Relaxed crystal structures

Sr2Ge3O8 (C2/m), relaxed in r2SCAN+rVV10:
{"group": "C2/m", "cell": {"a": 11.719, "b": 5.952, "c": 4.96, "beta": 109.78}, "sites": [["Sr", "4i", 0.2774, 0, 0.8312], ["Ge", "2a", 0, 0, 0], ["Ge", "4h", 0, 0.2638, 0.5], ["O", "4i", 0.0939, 0, 0.3971], ["O", "4i", 0.3976, 0, 0.5248], ["O", "8j", 0.0906, 0.2184, 0.8832]]}

Sr2Ge3O8 (P-1), relaxed in r2SCAN+rVV10:
{"group": "P-1", "cell": {"a": 6.846, "b": 6.278, "c": 4.984, "alpha": 91.33, "beta": 108.9, "gamma": 122.46}, "sites": [["Sr", "2i", 0.5568, 0.2816, 0.8215], ["Ge", "1a", 0, 0, 0], ["Ge", "2i", 0.0376, 0.3092, 0.459], ["O", "2i", 0.2414, 0.2363, 0.357], ["O", "2i", 0.7856, 0.3425, 0.5034], ["O", "2i", 0.1532, 0.2844, 0.8251], ["O", "2i", 0.1948, 0.8963, 0.9099]]}

Mg2Ge3O8 (C2/m), relaxed in r2SCAN+rVV10:
{"group": "C2/m", "cell": {"a": 10.184, "b": 5.697, "c": 4.815, "beta": 109.21}, "sites": [["Mg", "4i", 0.2795, 0, 0.8512], ["Ge", "2a", 0, 0, 0], ["Ge", "4h", 0, 0.2639, 0.5], ["O", "4i", 0.1041, 0, 0.4078], ["O", "4i", 0.3916, 0, 0.5722], ["O", "8j", 0.1115, 0.2255, 0.8958]]}

Ca2Si3O8 (C2/m), relaxed in r2SCAN+rVV10:
{"group": "C2/m", "cell": {"a": 10.958, "b": 5.573, "c": 4.658, "beta": 109.68}, "sites": [["Ca", "4i", 0.2756, 0, 0.8325], ["Si", "2a", 0, 0, 0], ["Si", "4h", 0, 0.2655, 0.5], ["O", "4i", 0.0938, 0, 0.3968], ["O", "4i", 0.3992, 0, 0.5355], ["O", "8j", 0.0912, 0.2202, 0.8842]]}

Mg2Si3O8 (C2/m), relaxed in r2SCAN+rVV10:
{"group": "C2/m", "cell": {"a": 10.004, "b": 5.424, "c": 4.574, "beta": 110.04}, "sites": [["Mg", "4i", 0.2777, 0, 0.841], ["Si", "2a", 0, 0, 0], ["Si", "4h", 0, 0.2656, 0.5], ["O", "4i", 0.1004, 0, 0.4061], ["O", "4i", 0.3941, 0, 0.5579], ["O", "8j", 0.1045, 0.2245, 0.8948]]}
